Relaxed structures from a DFT study of Mg at the coincidence interface of Cu(111) with Si-terminated 3C-SiC(111)

They can include metastable forms and reference structures, such as a clean host or a free molecule. Learned potentials proposed many of the starting structures, and made any amorphous part.

A slab (C36Cu90MgSi36, net moment 6.5 μB), relaxed in r2SCAN with the first 31 atoms held:
163
Lattice="8.8487 2.1895 0 -6.3205 6.5684 0 0 0 35.41" pbc="T T F"
Si -2.102 2.193 14.074
Si 0.854 2.906 14.081
Si 3.801 3.646 14.077
Si -4.214 4.379 14.081
Si -1.255 5.105 14.096
Si 1.691 5.828 14.074
Si -6.311 6.565 14.053
Si -3.354 7.295 14.074
Si -0.404 8.031 14.081
C 4.23 1.941 14.643
C 2.111 4.127 14.643
C 5.064 4.869 14.643
C 1.278 1.195 14.693
C 7.186 2.686 14.693
C -0.829 3.401 14.708
C -2.944 5.589 14.708
C 0.008 6.327 14.708
C 2.941 7.057 14.693
Cu -1.25 2.238 16.516
Cu -0.014 4.308 16.505
Cu -2.566 4.429 16.505
Cu -3.741 6.535 16.516
Cu 1.226 6.544 16.516
Cu -6.311 6.565 16.517
Cu -1.185 6.579 16.505
Cu 1.317 2.078 16.568
Cu 3.895 2.175 16.596
Cu 6.401 2.278 16.568
Cu 2.481 4.3 16.596
Cu 5.029 4.463 16.596
Cu 3.686 6.581 16.568
Si -2.099 2.188 6.505
Si 0.851 2.918 6.505
Si 3.801 3.646 6.503
Si -4.202 4.375 6.505
Si -1.255 5.105 6.5
Si 1.693 5.833 6.505
Si -6.311 6.565 6.501
Si -3.36 7.295 6.505
Si -0.414 8.023 6.505
C 1.273 1.213 7.109
C 4.223 1.943 7.117
C 7.172 2.673 7.109
C -0.834 3.403 7.114
C 2.116 4.132 7.117
C 5.065 4.863 7.117
C -2.94 5.592 7.114
C 0.009 6.321 7.114
C 2.959 7.051 7.109
Si 1.274 1.213 9.018
Si 4.223 1.943 9.024
Si 7.172 2.673 9.018
Si -0.835 3.403 9.023
Si 2.116 4.132 9.024
Si 5.065 4.863 9.024
Si -2.939 5.593 9.023
Si 0.009 6.32 9.023
Si 2.959 7.051 9.018
C -0.412 1.699 9.636
C 2.537 2.427 9.642
C 5.489 3.159 9.643
C -2.519 3.891 9.647
C 0.429 4.618 9.647
C 3.379 5.35 9.643
C -4.626 6.079 9.636
C -1.675 6.807 9.647
C 1.274 7.538 9.636
Si -0.412 1.7 11.538
Si 2.538 2.428 11.546
Si 5.488 3.161 11.547
Si 3.378 5.349 11.547
Si -4.625 6.078 11.538
Si 1.272 7.538 11.538
Si -2.521 3.892 11.552
Si 0.429 4.616 11.552
Si -1.673 6.808 11.552
C -2.092 2.188 12.164
C 0.85 2.909 12.166
C 3.801 3.646 12.157
C -4.209 4.381 12.166
C -1.255 5.105 12.182
C 1.69 5.839 12.164
C -6.311 6.565 12.154
C -3.363 7.289 12.164
C -0.405 8.026 12.166
Cu -0.009 1.45 18.611
Cu 2.555 1.457 18.621
Cu 5.097 1.454 18.614
Cu -1.278 3.649 18.587
Cu 1.257 3.616 18.613
Cu 3.802 3.644 18.629
Cu 6.319 3.659 18.621
Cu 0.018 5.812 18.586
Cu 2.531 5.817 18.62
Cu -5.043 5.852 18.611
Cu -2.504 5.854 18.587
Cu 5.051 5.863 18.613
Cu 1.287 8.01 18.611
Cu 1.27 0.724 20.68
Cu -2.526 2.917 20.675
Cu -0.003 2.906 20.671
Cu 2.534 2.909 20.689
Cu 5.067 2.908 20.69
Cu 7.59 2.906 20.679
Cu -3.783 5.113 20.672
Cu -1.256 5.101 20.659
Cu 1.27 5.092 20.673
Cu 3.801 5.103 20.688
Cu -2.513 7.292 20.677
Cu 0.017 7.282 20.672
Cu 2.539 7.289 20.679
Cu -1.266 2.174 22.735
Cu 1.264 2.175 22.743
Cu 3.796 2.175 22.749
Cu 6.325 2.17 22.743
Cu -2.525 4.371 22.731
Cu 0.002 4.363 22.731
Cu 2.532 4.365 22.742
Cu 5.06 4.365 22.741
Cu -3.787 6.56 22.741
Cu -1.258 6.555 22.737
Cu 1.27 6.55 22.735
Cu 3.798 6.559 22.737
Cu 2.531 8.743 22.741
Cu -0.002 1.446 24.798
Cu 2.53 1.449 24.817
Cu 5.055 1.447 24.818
Cu -1.266 3.636 24.791
Cu 1.266 3.636 24.804
Cu 3.793 3.634 24.816
Cu 6.318 3.632 24.804
Cu -5.056 5.827 24.802
Cu -2.527 5.83 24.804
Cu 0.001 5.824 24.798
Cu 2.53 5.827 24.802
Cu 5.056 5.826 24.797
Cu 1.265 8.011 24.803
Cu -2.53 2.899 26.847
Cu -0.006 2.902 26.846
Cu -1.268 5.086 26.847
Cu 1.263 0.712 26.857
Cu 2.534 2.894 26.893
Cu 5.043 2.893 26.893
Cu 7.584 2.901 26.851
Cu -3.794 5.083 26.85
Cu 1.257 5.091 26.852
Cu 3.789 5.085 26.858
Cu -2.532 7.288 26.892
Cu -0.006 7.279 26.858
Cu 2.527 7.279 26.861
Cu -1.281 2.17 28.896
Cu 1.211 2.161 28.892
Cu 6.362 2.168 28.895
Cu 0 4.345 28.897
Cu -2.523 4.365 28.897
Cu 2.499 4.396 28.896
Cu 5.07 4.401 28.895
Cu -3.819 6.504 28.892
Cu -1.238 6.508 28.894
Cu 3.782 6.539 28.904
Cu 1.259 6.556 28.905
Cu 2.533 8.732 28.904
Mg 3.788 2.166 29.449

A slab (C36Cu90MgSi36, net moment 4.2 μB), relaxed in r2SCAN with the first 31 atoms held:
163
Lattice="8.8487 2.1895 0 -6.3205 6.5684 0 0 0 35.41" pbc="T T F"
Si -2.102 2.193 14.074
Si 0.854 2.906 14.081
Si 3.801 3.646 14.077
Si -4.214 4.379 14.081
Si -1.255 5.105 14.096
Si 1.691 5.828 14.074
Si -6.311 6.565 14.053
Si -3.354 7.295 14.074
Si -0.404 8.031 14.081
C 4.23 1.941 14.643
C 2.111 4.127 14.643
C 5.064 4.869 14.643
C 1.278 1.195 14.693
C 7.186 2.686 14.693
C -0.829 3.401 14.708
C -2.944 5.589 14.708
C 0.008 6.327 14.708
C 2.941 7.057 14.693
Cu -1.25 2.238 16.516
Cu -0.014 4.308 16.505
Cu -2.566 4.429 16.505
Cu -3.741 6.535 16.516
Cu 1.226 6.544 16.516
Cu -6.311 6.565 16.517
Cu -1.185 6.579 16.505
Cu 1.317 2.078 16.568
Cu 3.895 2.175 16.596
Cu 6.401 2.278 16.568
Cu 2.481 4.3 16.596
Cu 5.029 4.463 16.596
Cu 3.686 6.581 16.568
Mg 4.199 1.951 4.421
Si 5.853 1.471 6.362
Si 3.833 3.607 6.379
Si -3.314 7.31 6.375
Si -2.114 2.202 6.476
Si 0.84 2.92 6.467
Si -4.153 4.361 6.47
Si -1.276 5.1 6.475
Si 0 0.022 6.791
Si 1.673 5.818 6.793
C 2.969 7.049 7.041
C 1.292 1.217 7.071
C 7.151 2.671 7.073
C -0.835 3.403 7.102
C 2.129 4.118 7.077
C 5.057 4.857 7.107
C -2.944 5.602 7.106
C -0.009 6.333 7.077
C 4.222 1.942 7.176
Si 1.28 1.221 9.02
Si 4.227 1.941 9.004
Si 7.158 2.679 9.023
Si -0.839 3.404 9.014
Si 2.116 4.122 9.027
Si 5.072 4.86 9.002
Si -2.932 5.592 9
Si -0.006 6.323 9.028
Si 2.964 7.05 9.065
C -0.412 1.699 9.626
C 2.538 2.427 9.637
C 5.485 3.163 9.641
C -2.521 3.891 9.637
C 0.429 4.618 9.635
C 3.382 5.345 9.629
C -4.621 6.082 9.625
C -1.679 6.807 9.646
C 1.269 7.54 9.626
Si -0.413 1.703 11.539
Si 2.535 2.429 11.548
Si 5.491 3.163 11.545
Si -2.519 3.891 11.546
Si -4.623 6.078 11.542
Si 1.269 7.539 11.546
Si 0.427 4.615 11.552
Si 3.38 5.347 11.551
Si -1.672 6.805 11.551
C 3.801 3.645 12.147
C -6.311 6.565 12.146
C -2.092 2.189 12.159
C 0.849 2.91 12.161
C -4.208 4.38 12.158
C -1.255 5.104 12.177
C 1.69 5.839 12.155
C -3.362 7.29 12.155
C -0.407 8.027 12.16
Cu -0.008 1.449 18.612
Cu 2.555 1.456 18.619
Cu 5.099 1.454 18.613
Cu -1.28 3.648 18.586
Cu 1.256 3.616 18.613
Cu 3.801 3.644 18.627
Cu 6.319 3.66 18.621
Cu 0.018 5.811 18.587
Cu 2.53 5.816 18.619
Cu -5.043 5.851 18.611
Cu -2.504 5.854 18.587
Cu 5.05 5.863 18.612
Cu 1.288 8.01 18.612
Cu 1.27 0.722 20.678
Cu -2.527 2.915 20.676
Cu -0.005 2.905 20.673
Cu 2.532 2.906 20.687
Cu 5.066 2.906 20.688
Cu 7.589 2.906 20.68
Cu -3.782 5.111 20.673
Cu -1.257 5.1 20.661
Cu 1.269 5.09 20.674
Cu 3.8 5.101 20.687
Cu -2.512 7.29 20.675
Cu 0.017 7.281 20.672
Cu 2.539 7.287 20.68
Cu -1.266 2.176 22.74
Cu 1.264 2.174 22.742
Cu 3.796 2.176 22.747
Cu 6.323 2.172 22.741
Cu -2.524 4.371 22.735
Cu 0.001 4.362 22.736
Cu 2.531 4.364 22.739
Cu 5.059 4.367 22.741
Cu -3.785 6.561 22.738
Cu -1.256 6.555 22.737
Cu 1.269 6.55 22.736
Cu 3.799 6.559 22.737
Cu 2.531 8.743 22.741
Cu -0.005 1.443 24.801
Cu 2.53 1.447 24.813
Cu 5.054 1.445 24.814
Cu -1.266 3.634 24.8
Cu 1.269 3.63 24.802
Cu 3.792 3.632 24.813
Cu 6.312 3.63 24.801
Cu -5.055 5.829 24.798
Cu -2.526 5.832 24.802
Cu 0.003 5.822 24.802
Cu 2.531 5.823 24.798
Cu 5.055 5.826 24.801
Cu 1.261 8.01 24.799
Cu -0.003 2.901 26.85
Cu 7.575 2.897 26.846
Cu -3.792 5.09 26.846
Cu 1.262 5.082 26.848
Cu 2.527 7.277 26.846
Cu 1.265 0.715 26.858
Cu -2.531 2.894 26.85
Cu 2.544 2.886 26.896
Cu 5.032 2.886 26.896
Cu -1.272 5.087 26.851
Cu 3.79 5.079 26.859
Cu -2.532 7.299 26.895
Cu -0.011 7.277 26.86
Cu -1.277 2.166 28.897
Cu 1.235 2.167 28.87
Cu 6.34 2.164 28.869
Cu 0.001 4.349 28.899
Cu -2.528 4.363 28.899
Cu 2.514 4.379 28.87
Cu 5.064 4.378 28.872
Cu -3.811 6.525 28.868
Cu -1.255 6.524 28.872
Cu 3.786 6.541 28.897
Cu 1.258 6.551 28.898
Cu 2.53 8.735 28.896

A slab (C36Cu90MgSi36, net moment 6.5 μB), relaxed in r2SCAN with the first 31 atoms held:
163
Lattice="8.8487 2.1895 0 -6.3205 6.5684 0 0 0 35.41" pbc="T T F"
Si -2.102 2.193 14.074
Si 0.854 2.906 14.081
Si 3.801 3.646 14.077
Si -4.214 4.379 14.081
Si -1.255 5.105 14.096
Si 1.691 5.828 14.074
Si -6.311 6.565 14.053
Si -3.354 7.295 14.074
Si -0.404 8.031 14.081
C 4.23 1.941 14.643
C 2.111 4.127 14.643
C 5.064 4.869 14.643
C 1.278 1.195 14.693
C 7.186 2.686 14.693
C -0.829 3.401 14.708
C -2.944 5.589 14.708
C 0.008 6.327 14.708
C 2.941 7.057 14.693
Cu -1.25 2.238 16.516
Cu -0.014 4.308 16.505
Cu -2.566 4.429 16.505
Cu -3.741 6.535 16.516
Cu 1.226 6.544 16.516
Cu -6.311 6.565 16.517
Cu -1.185 6.579 16.505
Cu 1.317 2.078 16.568
Cu 3.895 2.175 16.596
Cu 6.401 2.278 16.568
Cu 2.481 4.3 16.596
Cu 5.029 4.463 16.596
Cu 3.686 6.581 16.568
Si -2.098 2.188 6.505
Si 0.852 2.918 6.505
Si 3.802 3.646 6.503
Si -4.202 4.375 6.505
Si -1.254 5.106 6.501
Si 1.694 5.833 6.505
Si -6.311 6.565 6.502
Si -3.359 7.295 6.505
Si -0.413 8.023 6.505
C 1.274 1.213 7.109
C 4.224 1.943 7.118
C 7.172 2.673 7.109
C -0.834 3.403 7.114
C 2.116 4.132 7.118
C 5.066 4.863 7.118
C -2.939 5.592 7.114
C 0.009 6.321 7.114
C 2.959 7.052 7.109
Si 1.274 1.214 9.018
Si 4.224 1.943 9.024
Si 7.172 2.673 9.018
Si -0.834 3.403 9.023
Si 2.116 4.132 9.024
Si 5.065 4.863 9.024
Si -2.939 5.593 9.023
Si 0.009 6.321 9.023
Si 2.959 7.051 9.018
C -0.412 1.699 9.636
C 2.537 2.428 9.643
C 5.489 3.159 9.643
C -2.519 3.891 9.647
C 0.429 4.618 9.647
C 3.379 5.351 9.643
C -4.626 6.079 9.636
C -1.674 6.808 9.647
C 1.274 7.539 9.636
Si -0.412 1.701 11.539
Si 2.538 2.428 11.547
Si 5.488 3.161 11.547
Si 3.378 5.349 11.547
Si -4.625 6.078 11.538
Si 1.272 7.538 11.538
Si -2.521 3.892 11.553
Si 0.429 4.616 11.553
Si -1.673 6.808 11.553
C -2.092 2.188 12.164
C 0.85 2.909 12.166
C 3.801 3.646 12.157
C -4.209 4.381 12.166
C -1.255 5.106 12.182
C 1.69 5.839 12.164
C -6.311 6.565 12.154
C -3.363 7.289 12.164
C -0.405 8.026 12.167
Cu -0.01 1.45 18.612
Cu 2.554 1.457 18.62
Cu 5.097 1.455 18.616
Cu -1.279 3.65 18.586
Cu 1.256 3.617 18.612
Cu 3.802 3.644 18.629
Cu 6.318 3.66 18.621
Cu 0.018 5.813 18.587
Cu 2.53 5.816 18.619
Cu -5.045 5.853 18.61
Cu -2.505 5.855 18.587
Cu 5.051 5.864 18.612
Cu 1.286 8.011 18.613
Cu 1.268 0.725 20.679
Cu -2.525 2.919 20.674
Cu -0.005 2.909 20.67
Cu 2.533 2.909 20.686
Cu 5.067 2.91 20.692
Cu 7.588 2.909 20.68
Cu -3.786 5.117 20.67
Cu -1.258 5.104 20.66
Cu 1.268 5.094 20.673
Cu 3.804 5.105 20.685
Cu -2.514 7.293 20.678
Cu 0.015 7.284 20.677
Cu 2.537 7.287 20.677
Cu -1.266 2.178 22.736
Cu 1.261 2.178 22.738
Cu 3.795 2.178 22.748
Cu 6.325 2.174 22.749
Cu -2.533 4.378 22.725
Cu -0.002 4.365 22.733
Cu 2.539 4.37 22.729
Cu 5.065 4.369 22.744
Cu 1.265 6.548 22.743
Cu -3.791 6.564 22.742
Cu -1.259 6.555 22.743
Cu 3.797 6.56 22.738
Cu 2.528 8.735 22.734
Cu -0.004 1.425 24.785
Cu 5.055 1.449 24.815
Cu 2.517 1.459 24.82
Cu 3.802 3.642 24.807
Cu 6.33 3.641 24.821
Cu -1.289 3.651 24.783
Cu 1.283 3.651 24.784
Cu -5.056 5.825 24.805
Cu -2.537 5.838 24.807
Cu -0.004 5.815 24.821
Cu 2.532 5.831 24.805
Cu 5.051 5.831 24.804
Cu 1.26 8.004 24.81
Cu 1.289 0.681 26.878
Cu -2.58 2.892 26.88
Mg -0.007 2.904 26.926
Cu 2.567 2.907 26.881
Cu 5.058 2.898 26.877
Cu 7.559 2.862 26.88
Cu -3.792 5.08 26.867
Cu -1.295 5.129 26.88
Cu 1.273 5.137 26.88
Cu 3.774 5.095 26.869
Cu -2.534 7.291 26.875
Cu -0.014 7.276 26.876
Cu 2.534 7.293 26.868
Cu 3.793 2.167 28.931
Cu 6.307 2.167 28.93
Cu 8.847 2.19 28.913
Cu -2.52 4.347 28.913
Cu 2.505 4.356 28.914
Cu 5.031 4.356 28.923
Cu -3.786 6.536 28.92
Cu 3.787 6.55 28.911
Cu -1.27 6.558 28.93
Cu 1.265 6.57 28.922
Cu -1.296 2.156 29.017
Cu 1.283 2.156 29.017
Cu -0.005 4.392 29.018

A slab (C36Cu91Si36, net moment 2.8 μB), relaxed in r2SCAN with the first 31 atoms held:
163
Lattice="8.8487 2.1895 0 -6.3205 6.5684 0 0 0 35.41" pbc="T T F"
Si -2.102 2.193 14.074
Si 0.854 2.906 14.081
Si 3.801 3.646 14.077
Si -4.214 4.379 14.081
Si -1.255 5.105 14.096
Si 1.691 5.828 14.074
Si -6.311 6.565 14.053
Si -3.354 7.295 14.074
Si -0.404 8.031 14.081
C 4.23 1.941 14.643
C 2.111 4.127 14.643
C 5.064 4.869 14.643
C 1.278 1.195 14.693
C 7.186 2.686 14.693
C -0.829 3.401 14.708
C -2.944 5.589 14.708
C 0.008 6.327 14.708
C 2.941 7.057 14.693
Cu -1.25 2.238 16.516
Cu -0.014 4.308 16.505
Cu -2.566 4.429 16.505
Cu -3.741 6.535 16.516
Cu 1.226 6.544 16.516
Cu -6.311 6.565 16.517
Cu -1.185 6.579 16.505
Cu 1.317 2.078 16.568
Cu 3.895 2.175 16.596
Cu 6.401 2.278 16.568
Cu 2.481 4.3 16.596
Cu 5.029 4.463 16.596
Cu 3.686 6.581 16.568
Si -2.101 2.187 6.504
Si 0.851 2.918 6.507
Si 3.802 3.647 6.504
Si -4.204 4.376 6.504
Si -1.256 5.104 6.504
Si 1.695 5.834 6.508
Si -6.313 6.566 6.499
Si -3.362 7.296 6.507
Si -0.415 8.023 6.506
C 1.272 1.213 7.111
C 4.222 1.943 7.116
C 7.17 2.673 7.11
C -0.835 3.402 7.116
C 2.115 4.132 7.117
C 5.064 4.864 7.117
C -2.941 5.593 7.114
C 0.008 6.32 7.111
C 2.958 7.053 7.111
Si 1.273 1.213 9.018
Si 4.223 1.943 9.024
Si 7.172 2.673 9.017
Si -0.835 3.403 9.023
Si 2.115 4.132 9.025
Si 5.065 4.863 9.024
Si -2.94 5.592 9.023
Si 0.009 6.321 9.023
Si 2.959 7.051 9.018
C -0.412 1.699 9.638
C 2.536 2.428 9.643
C 5.489 3.159 9.643
C -2.519 3.891 9.647
C 0.429 4.618 9.647
C 3.378 5.35 9.643
C -4.627 6.079 9.637
C -1.675 6.807 9.646
C 1.273 7.538 9.637
Si -0.412 1.7 11.539
Si 2.538 2.428 11.547
Si 5.488 3.161 11.547
Si 3.378 5.349 11.547
Si -4.625 6.078 11.539
Si 1.272 7.538 11.538
Si -2.521 3.892 11.553
Si 0.429 4.616 11.553
Si -1.673 6.808 11.553
C -2.092 2.188 12.164
C 0.85 2.909 12.167
C 3.801 3.646 12.157
C -4.209 4.381 12.167
C -1.255 5.105 12.182
C 1.69 5.839 12.164
C -6.311 6.565 12.155
C -3.363 7.289 12.164
C -0.406 8.026 12.166
Cu -0.008 1.45 18.612
Cu 2.555 1.457 18.62
Cu 5.098 1.454 18.613
Cu -1.278 3.649 18.587
Cu 1.257 3.617 18.613
Cu 3.802 3.644 18.629
Cu 6.32 3.659 18.621
Cu 0.019 5.813 18.586
Cu 2.531 5.817 18.621
Cu -5.043 5.852 18.612
Cu -2.505 5.853 18.586
Cu 5.051 5.863 18.614
Cu 1.288 8.011 18.612
Cu 1.27 0.724 20.68
Cu -2.525 2.917 20.675
Cu -0.004 2.908 20.672
Cu 2.533 2.909 20.686
Cu 5.068 2.909 20.688
Cu 7.592 2.908 20.681
Cu -3.783 5.112 20.673
Cu -1.257 5.101 20.66
Cu 1.268 5.093 20.674
Cu 3.801 5.103 20.688
Cu -2.513 7.291 20.674
Cu 0.017 7.282 20.672
Cu 2.539 7.289 20.681
Cu -1.264 2.177 22.739
Cu 1.263 2.177 22.741
Cu 3.796 2.177 22.74
Cu 6.327 2.173 22.741
Cu -2.524 4.37 22.735
Cu 0 4.365 22.735
Cu 2.53 4.367 22.74
Cu 5.061 4.368 22.74
Cu -3.786 6.559 22.739
Cu -1.257 6.555 22.735
Cu 1.269 6.552 22.739
Cu 3.798 6.559 22.741
Cu 2.532 8.744 22.744
Cu -0.002 1.449 24.804
Cu 2.527 1.449 24.803
Cu 5.057 1.448 24.805
Cu -1.265 3.638 24.802
Cu 1.263 3.638 24.803
Cu 3.792 3.638 24.803
Cu 6.32 3.636 24.804
Cu -5.055 5.828 24.805
Cu -2.527 5.828 24.803
Cu 0.001 5.826 24.804
Cu 2.529 5.827 24.805
Cu 5.056 5.827 24.803
Cu 1.265 8.014 24.806
Cu 1.259 0.713 26.86
Cu -2.532 2.901 26.861
Cu -0.005 2.902 26.86
Cu 2.525 2.901 26.861
Cu 5.052 2.901 26.861
Cu 7.579 2.9 26.861
Cu -3.794 5.091 26.86
Cu -1.267 5.09 26.861
Cu 1.262 5.09 26.862
Cu 3.789 5.09 26.861
Cu -2.532 7.279 26.861
Cu -0.004 7.278 26.862
Cu 2.527 7.28 26.861
Cu -1.268 2.169 28.902
Cu 1.26 2.171 28.902
Cu 3.788 2.169 28.903
Cu 6.316 2.168 28.903
Cu -2.531 4.359 28.903
Cu -0.003 4.359 28.903
Cu 2.525 4.36 28.904
Cu 5.053 4.358 28.904
Cu -3.797 6.549 28.901
Cu -1.268 6.548 28.903
Cu 1.261 6.549 28.903
Cu 3.79 6.548 28.903
Cu 2.524 8.738 28.902
